Relaxed structures from a DFT study of a Si dangling bond (backed by two O and one Si) near the interface of SiO2 on Si(001) (model 2)

They can include metastable forms and reference structures, such as a clean host or a free molecule. Learned potentials proposed many of the starting structures, and made any amorphous part.

A reaction's end (H6O84Si167), relaxed in r2SCAN:
257
Lattice="12.1738 0 0 0 12.1738 0 0.0833 -0.0539 29.9199" pbc="T T T"
H 12.125 8.179 0.055
Si 9.069 6.95 0.206
Si 7.027 10.748 0.537
Si 4.109 5.249 0.667
O 7.851 7.934 0.66
Si 0.934 0.408 0.815
O 8.604 5.576 0.925
H 3.525 1.231 1.116
Si 10.061 3.009 1.088
O 3.865 6.8 1.056
Si 11.165 7.755 1.089
O 2.044 11.422 1.141
Si 4.911 1.76 1.218
Si 0.024 4.097 1.216
Si 10.909 11.643 1.256
Si 7.315 8.842 1.937
O 2.985 9.1 1.884
Si 6.146 0.053 2.211
Si 8.734 4.591 2.228
Si 1.133 2.334 2.296
Si 4.736 3.758 2.369
Si 3.54 7.65 2.413
Si 9.92 1.15 2.479
Si 12.054 6.067 2.461
Si 10.993 9.655 2.463
Si 2.512 10.564 2.453
Si 6.738 4.272 3.533
Si 5.588 7.999 3.505
Si 7.929 0.66 3.634
Si 9.031 9.187 3.618
Si 4.352 11.495 3.614
Si 2.956 3.004 3.679
Si 1.795 6.674 3.702
Si 10.273 5.457 3.818
Si 0.635 10.221 3.826
Si 11.646 1.811 3.873
Si 6.129 6.125 4.895
Si 3.677 1.162 4.975
Si 7.308 2.476 4.989
Si 2.391 4.837 5.05
Si 9.638 7.348 5.043
Si 4.938 9.712 5.015
Si 8.491 10.992 5.016
Si 0.048 12.105 5.128
Si 10.971 3.654 5.156
Si 1.221 8.428 5.167
Si 5.487 1.828 6.35
Si 4.29 5.477 6.308
Si 1.894 0.561 6.418
Si 9.111 3.032 6.425
Si 7.856 6.701 6.403
Si 11.5 7.885 6.432
Si 3.102 9.091 6.403
Si 6.704 10.357 6.404
Si 10.334 11.537 6.402
Si 0.616 4.268 6.485
Si 6.095 0.009 7.739
Si 4.881 3.657 7.716
Si 3.679 7.269 7.745
Si 9.738 1.191 7.762
Si 1.25 2.396 7.771
Si 8.5 4.871 7.764
Si 12.142 6.087 7.817
Si 7.279 8.528 7.768
Si 10.937 9.726 7.78
Si 2.483 10.917 7.774
Si 7.92 0.581 9.112
Si 11.584 1.775 9.118
Si 3.067 3.035 9.116
Si 6.688 4.247 9.126
Si 1.832 6.712 9.121
Si 5.464 7.914 9.132
Si 9.108 9.117 9.125
Si 0.621 10.329 9.114
Si 4.292 11.569 9.122
Si 10.318 5.458 9.155
Si 3.668 1.201 10.494
Si 7.289 2.387 10.467
Si 10.944 3.596 10.465
Si 2.442 4.871 10.458
Si 6.099 6.096 10.477
Si 9.726 7.314 10.491
Si 1.225 8.532 10.507
Si 4.87 9.754 10.492
Si 8.526 10.942 10.492
Si 12.195 12.13 10.511
Si 9.117 2.957 11.816
Si 0.601 4.246 11.79
Si 4.273 5.479 11.818
Si 6.696 10.364 11.845
Si 1.859 0.562 11.876
Si 5.485 1.788 11.869
Si 7.911 6.727 11.854
Si 11.545 7.935 11.855
Si 3.044 9.183 11.867
Si 10.363 11.5 11.872
Si 1.248 2.437 13.141
Si 8.501 4.821 13.094
Si 12.123 6.066 13.131
Si 3.687 7.332 13.142
Si 9.711 1.132 13.212
Si 4.903 3.654 13.177
Si 7.351 8.596 13.222
Si 10.98 9.717 13.325
Si 6.035 12.123 13.266
Si 2.43 10.941 13.351
Si 1.801 6.734 14.381
Si 11.598 1.791 14.453
Si 3.082 3.034 14.501
Si 6.741 4.263 14.53
Si 10.271 5.423 14.467
Si 5.517 7.954 14.513
Si 7.87 0.513 14.601
Si 9.136 9.161 14.708
Si 0.598 10.342 14.768
Si 4.267 11.497 14.752
Si 2.541 4.976 15.693
Si 10.969 3.596 15.78
Si 6.352 6.197 15.818
Si 7.398 2.44 15.854
Si 9.402 7.108 15.875
Si 12.148 0.139 16.02
Si 3.666 1.279 15.963
Si 1.158 8.344 15.974
Si 4.859 9.564 16.118
Si 8.488 10.98 16.161
O 7.868 6.648 16.438
Si 0.609 4.478 16.952
Si 4.221 6.026 17.033
Si 11.487 7.283 17.133
Si 5.564 1.982 17.199
Si 9.349 2.599 17.189
Si 10.1 0.271 17.255
Si 1.794 0.902 17.345
Si 3.21 8.219 17.292
Si 6.748 9.95 17.546
O 12.124 5.848 17.605
O 5.31 3.324 18.086
H 2.161 11.944 18.233
O 6.027 0.84 18.252
Si 1.454 2.989 18.511
O 11.338 8.083 18.534
O 9.132 3.369 18.649
Si 4.261 4.393 18.702
O 3 8.529 18.898
O 2.883 3.597 19.039
Si 6.021 11.6 19.02
O 9.893 10.158 19.184
O 8.835 7.834 19.424
Si 7.28 8.38 19.35
Si 10.482 11.649 19.413
O 6.254 7.11 19.494
Si 10.24 8.638 19.557
O 4.527 11.368 19.618
O 0.465 2.906 19.794
O 12.054 11.667 19.867
O 4.869 4.928 20.103
Si 8.898 3.207 20.248
O 7.059 11.692 20.268
O 7.885 1.978 20.507
Si 2.939 8.329 20.506
H 7.06 9.193 20.568
O 9.642 0.068 20.669
Si 5.377 6.358 20.654
O 2.324 0.026 20.801
O 1.441 7.91 20.947
Si 8.111 0.467 21.035
O 10.306 2.88 20.968
O 8.241 4.501 20.974
O 4.071 7.265 20.996
O 10.969 8.655 20.989
Si 3.653 11.273 20.971
Si 11.89 2.736 21.207
O 3.244 9.737 21.222
Si 0.749 12.09 21.181
Si 12.196 7.898 21.728
O 0.157 1.292 21.782
O 11.719 6.358 21.797
O 6.31 5.998 21.938
O 4.556 11.733 22.222
O 0.132 3.836 22.297
Si 7.341 4.79 22.306
O 0.663 10.955 22.302
H 7.924 0.35 22.483
O 6.588 3.417 22.751
Si 12.016 5.275 22.946
O 0.114 8.61 23.191
O 8.252 5.227 23.579
Si 12.224 10.189 23.568
O 1.159 5.781 23.712
Si 4.595 0.014 23.766
O 4.96 1.581 23.757
O 10.714 10.739 23.788
O 10.821 5.293 24.017
Si 6.115 2.642 24.096
O 3.138 11.912 24.417
Si 9.428 4.787 24.61
O 5.709 11.401 24.618
O 9.547 3.172 24.721
O 7.331 1.845 24.827
O 8.205 10.641 24.763
O 6.321 8.881 24.949
O 0.965 10.479 24.88
O 3.243 5.214 25.012
O 5.614 6.353 24.959
Si 9.727 11.092 25.021
O 5.5 3.745 25.092
O 9.669 0.535 25.226
Si 1.659 5.401 25.185
Si 6.726 10.394 25.342
Si 8.836 1.911 25.437
Si 4.749 5.098 25.502
Si 2.389 10.973 25.49
O 0.98 3.976 25.605
Si 6.052 7.604 25.883
O 3.321 9.707 25.877
O 9.205 5.456 26.071
O 1.286 6.62 26.191
O 10.302 10.176 26.221
O 2.92 2.451 26.549
O 7.388 7.252 26.722
O 0.457 1.554 26.813
Si 1.385 2.907 26.762
O 4.862 7.908 26.934
O 2.153 11.749 26.886
O 8.771 2.23 27.018
O 6.672 10.542 26.974
O 4.73 5.162 27.12
H 3.631 2.648 27.169
Si 8.282 6.026 27.272
Si 3.734 8.998 27.283
O 12.019 8.501 27.49
Si 1.095 7.431 27.582
Si 11.127 9.872 27.566
Si 0.903 0.228 27.668
O 7.307 4.816 27.759
O 12.003 11.209 27.846
O 2.427 8.299 27.925
O 5.435 2.918 28.079
O 1.153 3.689 28.142
Si 5.773 4.511 28.153
O 5.507 0.296 28.262
O 4.418 10.058 28.315
Si 5.834 10.869 28.353
O 9.282 0.149 28.491
Si 8.877 1.719 28.532
O 9.158 6.591 28.518
O 0.922 6.277 28.726
O 10.005 9.783 28.759
Si 5.865 1.676 29.041
O 1.272 0.741 29.164
O 7.46 1.82 29.297
Si 1.314 4.786 29.295
O 9.881 2.645 29.396
O 5.495 5.126 29.613
Si 9.392 11.091 29.58
O 2.884 4.721 29.751

A reaction's end (H6O84Si167), relaxed in r2SCAN:
257
Lattice="12.1738 0 0 0 12.1738 0 0.0833 -0.0539 29.9199" pbc="T T T"
H 12.131 8.181 0.055
Si 9.072 6.944 0.2
Si 7.031 10.743 0.549
Si 4.112 5.244 0.663
O 7.854 7.925 0.66
Si 0.929 0.408 0.833
O 8.613 5.565 0.914
O 3.87 6.797 1.048
H 3.533 1.229 1.11
Si 10.068 3.002 1.103
Si 11.168 7.752 1.084
O 2.046 11.422 1.136
Si 4.917 1.759 1.216
Si 0.029 4.09 1.225
Si 10.908 11.64 1.268
Si 7.319 8.834 1.938
O 2.991 9.099 1.874
Si 6.15 0.053 2.213
Si 8.737 4.59 2.226
Si 1.136 2.332 2.307
Si 4.74 3.757 2.366
Si 3.544 7.648 2.404
Si 2.517 10.562 2.446
Si 9.922 1.146 2.492
Si 12.059 6.067 2.458
Si 10.995 9.647 2.463
Si 6.741 4.272 3.527
Si 5.59 7.996 3.499
Si 7.929 0.659 3.637
Si 9.033 9.184 3.616
Si 4.355 11.493 3.609
Si 2.963 3.002 3.678
Si 1.8 6.675 3.694
Si 10.275 5.46 3.813
Si 0.641 10.219 3.82
Si 11.649 1.81 3.88
Si 6.131 6.124 4.889
Si 3.682 1.159 4.97
Si 7.309 2.479 4.985
Si 2.395 4.838 5.042
Si 9.641 7.348 5.038
Si 4.942 9.71 5.008
Si 8.493 10.989 5.013
Si 0.053 12.101 5.124
Si 10.972 3.658 5.152
Si 1.228 8.428 5.158
Si 5.49 1.826 6.343
Si 4.293 5.478 6.299
Si 1.899 0.558 6.41
Si 9.112 3.035 6.418
Si 7.858 6.702 6.396
Si 11.505 7.888 6.42
Si 3.107 9.09 6.394
Si 6.707 10.355 6.399
Si 10.338 11.537 6.395
Si 0.62 4.271 6.474
Si 6.099 0.009 7.731
Si 9.74 1.193 7.749
Si 4.883 3.657 7.704
Si 3.683 7.269 7.737
Si 1.251 2.396 7.755
Si 8.503 4.874 7.756
Si 12.148 6.092 7.802
Si 7.282 8.527 7.762
Si 10.941 9.727 7.77
Si 2.487 10.915 7.765
Si 7.925 0.582 9.101
Si 11.586 1.78 9.101
Si 3.067 3.034 9.098
Si 6.688 4.249 9.111
Si 10.328 5.465 9.137
Si 1.835 6.714 9.11
Si 5.466 7.914 9.124
Si 9.114 9.118 9.113
Si 0.624 10.331 9.102
Si 4.295 11.567 9.111
Si 7.293 2.392 10.449
Si 10.957 3.607 10.443
Si 2.442 4.868 10.439
Si 3.664 1.201 10.475
Si 6.099 6.095 10.466
Si 9.736 7.316 10.476
Si 1.227 8.534 10.495
Si 4.872 9.753 10.483
Si 8.531 10.943 10.479
Si 12.194 12.135 10.491
Si 5.484 1.791 11.841
Si 9.129 2.975 11.782
Si 0.61 4.248 11.781
Si 4.268 5.474 11.799
Si 7.918 6.729 11.829
Si 11.55 7.936 11.845
Si 6.7 10.365 11.829
Si 1.853 0.566 11.856
Si 3.043 9.184 11.857
Si 10.368 11.504 11.855
Si 1.254 2.437 13.134
Si 8.514 4.831 13.072
Si 12.135 6.069 13.123
Si 3.676 7.321 13.122
Si 9.724 1.156 13.169
Si 4.901 3.648 13.156
Si 7.356 8.591 13.199
Si 6.035 12.133 13.236
Si 10.984 9.72 13.312
Si 2.42 10.948 13.328
Si 11.598 1.793 14.437
Si 1.803 6.734 14.389
Si 7.882 0.559 14.538
Si 3.091 3.027 14.498
Si 6.742 4.274 14.49
Si 10.282 5.432 14.451
Si 5.516 7.931 14.469
Si 9.133 9.168 14.69
Si 4.262 11.5 14.711
Si 0.601 10.337 14.763
Si 2.553 4.97 15.691
Si 7.409 2.467 15.815
Si 10.969 3.599 15.762
Si 6.359 6.188 15.794
Si 9.413 7.113 15.863
Si 12.141 0.138 16.006
Si 3.674 1.262 15.959
Si 1.166 8.346 15.994
Si 4.878 9.57 16.035
Si 8.472 11.045 16.089
O 7.888 6.601 16.394
Si 0.613 4.462 16.938
Si 4.248 6.005 17.032
Si 10.093 0.276 17.246
Si 5.589 1.989 17.167
Si 9.345 2.613 17.175
Si 11.484 7.274 17.158
Si 1.791 0.886 17.332
Si 3.254 8.217 17.27
Si 6.95 9.579 17.279
O 12.13 5.831 17.587
O 5.311 3.265 18.141
O 6.164 0.809 18.157
H 2.138 11.926 18.229
H 6.119 10.556 18.345
Si 1.443 2.965 18.497
O 9.099 3.395 18.627
O 11.311 7.997 18.593
Si 4.26 4.367 18.711
O 3.063 8.537 18.879
O 2.87 3.579 19.016
O 9.932 10.122 19.149
Si 5.952 11.794 19.184
Si 10.482 11.621 19.396
O 6.387 6.978 19.644
Si 10.263 8.622 19.633
O 8.875 7.799 19.684
Si 7.296 8.379 19.701
O 4.444 11.671 19.681
O 0.465 2.854 19.788
O 12.043 11.671 19.889
O 4.804 4.903 20.134
Si 8.874 3.232 20.226
O 7.032 11.723 20.349
O 7.896 1.971 20.48
Si 2.999 8.359 20.49
O 9.635 0.027 20.66
Si 5.372 6.302 20.714
O 2.262 0.096 20.883
O 10.288 2.923 20.939
O 8.19 4.494 20.982
O 4.109 7.29 21.008
O 1.508 7.95 20.961
O 11.074 8.752 21.019
Si 3.597 11.367 21.033
Si 8.145 0.49 21.07
Si 11.866 2.752 21.194
O 3.295 9.799 21.153
Si 0.685 12.115 21.228
Si 0.092 7.939 21.747
O 0.062 1.308 21.817
O 11.759 6.408 21.797
O 6.212 5.886 22.046
O 0.132 3.871 22.253
Si 7.314 4.731 22.341
O 4.516 11.772 22.284
O 0.643 10.982 22.352
H 7.983 0.407 22.521
O 6.628 3.317 22.773
Si 12.018 5.298 22.93
O 0.187 8.615 23.229
O 8.231 5.186 23.602
Si 12.227 10.187 23.611
O 1.154 5.774 23.727
Si 4.574 0.022 23.837
O 10.702 10.695 23.815
O 4.945 1.584 23.854
O 10.803 5.293 23.978
Si 6.135 2.617 24.149
O 3.119 11.913 24.477
Si 9.433 4.766 24.609
O 9.565 3.15 24.717
O 5.694 11.393 24.659
O 8.196 10.647 24.787
O 7.343 1.816 24.887
O 0.946 10.491 24.934
O 3.237 5.163 25.017
O 5.573 6.374 24.962
O 6.317 8.88 24.965
Si 9.724 11.073 25.047
O 5.549 3.769 25.104
O 9.692 0.517 25.245
Si 1.656 5.381 25.196
Si 6.722 10.388 25.371
Si 8.864 1.897 25.457
Si 4.747 5.096 25.507
Si 2.376 10.964 25.545
O 0.961 3.963 25.615
Si 6.046 7.602 25.894
O 3.309 9.693 25.912
O 9.223 5.434 26.073
O 1.305 6.605 26.205
O 10.29 10.155 26.249
O 2.914 2.442 26.55
O 7.393 7.228 26.705
O 0.452 1.538 26.818
Si 1.377 2.894 26.768
O 2.155 11.735 26.944
O 8.825 2.233 27.033
O 4.878 7.913 26.968
O 6.673 10.524 27.002
O 4.73 5.162 27.124
H 3.622 2.638 27.173
Si 8.29 6.009 27.266
Si 3.736 8.988 27.317
O 12.028 8.491 27.5
Si 1.1 7.416 27.597
Si 11.127 9.857 27.588
Si 0.891 0.224 27.695
O 7.312 4.804 27.756
O 11.994 11.2 27.866
O 2.433 8.277 27.955
O 5.436 2.911 28.073
O 1.152 3.674 28.15
Si 5.777 4.504 28.151
O 5.51 0.29 28.27
O 4.414 10.055 28.345
Si 5.834 10.862 28.376
O 9.282 0.137 28.5
Si 8.894 1.71 28.544
O 9.159 6.586 28.512
O 0.913 6.261 28.735
O 10.008 9.768 28.783
Si 5.872 1.673 29.039
O 1.246 0.756 29.184
O 7.466 1.823 29.288
Si 1.314 4.772 29.302
O 9.896 2.628 29.415
O 5.501 5.116 29.612
Si 9.394 11.083 29.594
O 2.887 4.715 29.749

A reaction's end (H6O84Si167), relaxed in HSE06:
257
Lattice="12.1738 0 0 0 12.1738 0 0.0833 -0.0539 29.9199" pbc="T T T"
H 12.098 8.159 0.071
Si 9.047 6.939 0.231
Si 7.03 10.742 0.553
Si 4.107 5.25 0.685
O 7.835 7.921 0.692
Si 0.933 0.402 0.838
O 8.597 5.567 0.955
Si 10.052 3.005 1.112
O 3.893 6.799 1.089
Si 11.144 7.745 1.112
H 3.526 1.224 1.169
Si 4.914 1.751 1.245
Si 0.011 4.095 1.238
O 2.045 11.426 1.171
Si 10.912 11.636 1.285
O 2.987 9.097 1.907
Si 7.311 8.841 1.961
Si 6.153 0.045 2.228
Si 1.129 2.335 2.307
Si 8.734 4.586 2.257
Si 4.742 3.756 2.382
Si 3.544 7.651 2.435
Si 9.923 1.145 2.5
Si 12.045 6.065 2.483
Si 10.992 9.646 2.485
Si 2.515 10.56 2.474
Si 5.588 8.005 3.527
Si 6.738 4.268 3.552
Si 9.029 9.186 3.635
Si 4.357 11.492 3.627
Si 7.931 0.657 3.65
Si 2.957 3.002 3.685
Si 1.793 6.674 3.713
Si 10.271 5.455 3.84
Si 0.636 10.216 3.841
Si 11.649 1.811 3.886
Si 6.13 6.125 4.906
Si 3.679 1.161 4.98
Si 7.308 2.473 5.002
Si 4.94 9.715 5.032
Si 8.492 10.991 5.029
Si 2.391 4.834 5.055
Si 9.636 7.349 5.056
Si 0.048 12.103 5.135
Si 10.973 3.652 5.169
Si 1.222 8.424 5.179
Si 4.29 5.476 6.311
Si 1.896 0.56 6.419
Si 5.486 1.826 6.355
Si 9.112 3.029 6.433
Si 7.855 6.7 6.413
Si 11.5 7.883 6.439
Si 3.103 9.091 6.41
Si 6.706 10.358 6.415
Si 10.337 11.536 6.409
Si 0.619 4.268 6.491
Si 6.096 0.011 7.742
Si 4.882 3.657 7.717
Si 3.681 7.267 7.747
Si 9.74 1.189 7.764
Si 1.253 2.395 7.771
Si 8.501 4.869 7.768
Si 12.143 6.086 7.82
Si 7.279 8.528 7.773
Si 10.938 9.725 7.784
Si 2.483 10.918 7.775
Si 7.923 0.581 9.11
Si 11.587 1.774 9.115
Si 3.069 3.034 9.114
Si 6.688 4.246 9.124
Si 1.834 6.712 9.12
Si 5.465 7.913 9.132
Si 9.109 9.116 9.125
Si 0.622 10.329 9.113
Si 4.292 11.569 9.119
Si 10.319 5.457 9.154
Si 3.67 1.201 10.488
Si 7.29 2.385 10.46
Si 10.946 3.594 10.457
Si 2.444 4.871 10.451
Si 6.101 6.096 10.471
Si 9.728 7.313 10.487
Si 1.227 8.532 10.502
Si 4.871 9.754 10.485
Si 8.528 10.943 10.486
Si 12.197 12.13 10.505
Si 9.12 2.954 11.803
Si 0.603 4.247 11.777
Si 4.276 5.48 11.807
Si 7.912 6.727 11.845
Si 11.546 7.936 11.846
Si 6.696 10.367 11.832
Si 1.861 0.562 11.866
Si 5.487 1.787 11.86
Si 3.046 9.185 11.858
Si 10.366 11.499 11.862
Si 1.249 2.438 13.124
Si 8.503 4.817 13.076
Si 12.124 6.066 13.116
Si 3.691 7.334 13.128
Si 9.713 1.13 13.198
Si 4.907 3.655 13.161
Si 7.352 8.6 13.205
Si 10.983 9.72 13.313
Si 2.432 10.941 13.338
Si 6.034 12.122 13.254
Si 11.6 1.79 14.432
Si 10.274 5.417 14.446
Si 1.803 6.737 14.359
Si 3.084 3.035 14.477
Si 6.746 4.259 14.511
Si 5.52 7.959 14.494
Si 7.874 0.51 14.583
Si 9.135 9.164 14.687
Si 4.267 11.496 14.738
Si 0.603 10.344 14.754
Si 2.546 4.98 15.663
Si 7.401 2.433 15.834
Si 10.972 3.591 15.759
Si 6.361 6.2 15.786
Si 9.403 7.107 15.84
Si 3.664 1.284 15.939
Si 12.155 0.145 15.998
Si 1.16 8.342 15.954
Si 4.861 9.564 16.101
Si 8.489 10.98 16.142
O 7.873 6.65 16.404
Si 0.614 4.481 16.919
Si 4.23 6.032 16.991
Si 11.483 7.281 17.099
Si 10.107 0.27 17.223
Si 5.561 1.986 17.174
Si 9.351 2.594 17.165
Si 1.793 0.923 17.324
Si 3.212 8.211 17.267
Si 6.746 9.963 17.529
O 12.117 5.846 17.558
O 5.318 3.34 18.04
O 5.999 0.848 18.236
H 2.164 11.975 18.221
Si 1.466 3.014 18.488
O 11.327 8.061 18.505
O 9.127 3.356 18.626
Si 4.277 4.407 18.664
O 2.997 8.49 18.876
O 2.9 3.615 18.996
Si 6.018 11.612 19.006
O 9.94 10.161 19.146
Si 7.283 8.406 19.342
O 8.834 7.864 19.417
Si 10.503 11.657 19.382
O 6.26 7.137 19.492
Si 10.252 8.64 19.534
O 4.538 11.367 19.624
O 0.498 2.956 19.784
O 12.068 11.701 19.844
O 4.885 4.942 20.061
Si 8.913 3.204 20.228
O 7.069 11.704 20.238
O 7.906 1.979 20.504
Si 2.941 8.31 20.485
O 9.65 0.062 20.631
Si 5.388 6.361 20.636
H 7.062 9.226 20.553
O 2.334 0.017 20.796
O 10.331 2.885 20.923
O 1.448 7.891 20.938
Si 8.127 0.463 21.012
O 8.259 4.492 20.968
O 4.078 7.257 20.985
O 10.986 8.65 20.961
Si 3.655 11.259 20.967
Si 11.911 2.765 21.184
O 3.239 9.723 21.186
Si 0.757 12.112 21.164
Si 12.204 7.904 21.719
O 0.188 1.326 21.753
O 11.715 6.374 21.821
O 6.32 5.984 21.914
O 4.543 11.693 22.234
O 0.118 3.856 22.293
Si 7.351 4.782 22.292
O 0.634 10.992 22.292
H 7.945 0.328 22.458
O 6.594 3.413 22.74
Si 12.005 5.284 22.961
O 0.125 8.638 23.168
O 8.253 5.214 23.572
Si 12.225 10.21 23.559
O 4.986 1.559 23.73
O 1.144 5.777 23.737
Si 4.607 -0.002 23.768
O 10.714 10.739 23.806
O 10.81 5.294 24.029
Si 6.114 2.641 24.081
O 3.161 11.92 24.442
Si 9.418 4.791 24.622
O 5.723 11.386 24.615
O 7.33 1.869 24.835
O 9.545 3.18 24.755
O 8.21 10.625 24.79
O 0.978 10.497 24.859
O 3.226 5.228 25.033
O 5.603 6.349 24.963
O 6.324 8.871 24.97
Si 9.726 11.093 25.036
O 5.464 3.739 25.057
O 9.653 0.536 25.225
Si 1.643 5.404 25.21
Si 6.728 10.384 25.358
Si 8.83 1.915 25.452
Si 4.737 5.092 25.497
Si 2.387 10.984 25.498
O 0.972 3.981 25.639
Si 6.036 7.593 25.894
O 3.303 9.716 25.901
O 9.179 5.468 26.076
O 1.265 6.622 26.211
O 10.31 10.192 26.241
O 2.904 2.448 26.573
Si 1.376 2.912 26.793
O 7.356 7.236 26.75
O 0.444 1.565 26.855
O 4.835 7.899 26.928
O 2.133 11.762 26.886
O 8.768 2.209 27.036
O 6.658 10.544 26.986
O 4.736 5.14 27.113
H 3.617 2.636 27.188
Si 8.262 6.018 27.291
Si 3.721 8.994 27.295
O 12.014 8.508 27.512
Si 1.082 7.433 27.6
Si 11.125 9.879 27.587
Si 0.897 0.232 27.691
O 7.297 4.799 27.773
O 2.417 8.295 27.937
O 12.004 11.21 27.871
O 5.418 2.904 28.1
O 1.162 3.696 28.172
Si 5.763 4.494 28.159
O 5.485 0.28 28.293
O 4.421 10.034 28.332
Si 5.828 10.858 28.37
O 9.289 0.154 28.532
O 9.129 6.579 28.543
Si 8.867 1.715 28.554
O 0.909 6.282 28.744
O 10.004 9.79 28.776
Si 5.85 1.661 29.059
O 1.272 0.728 29.188
O 7.442 1.802 29.302
Si 1.301 4.797 29.321
O 9.852 2.652 29.425
O 5.473 5.116 29.611
Si 9.396 11.091 29.608
O 2.86 4.744 29.801
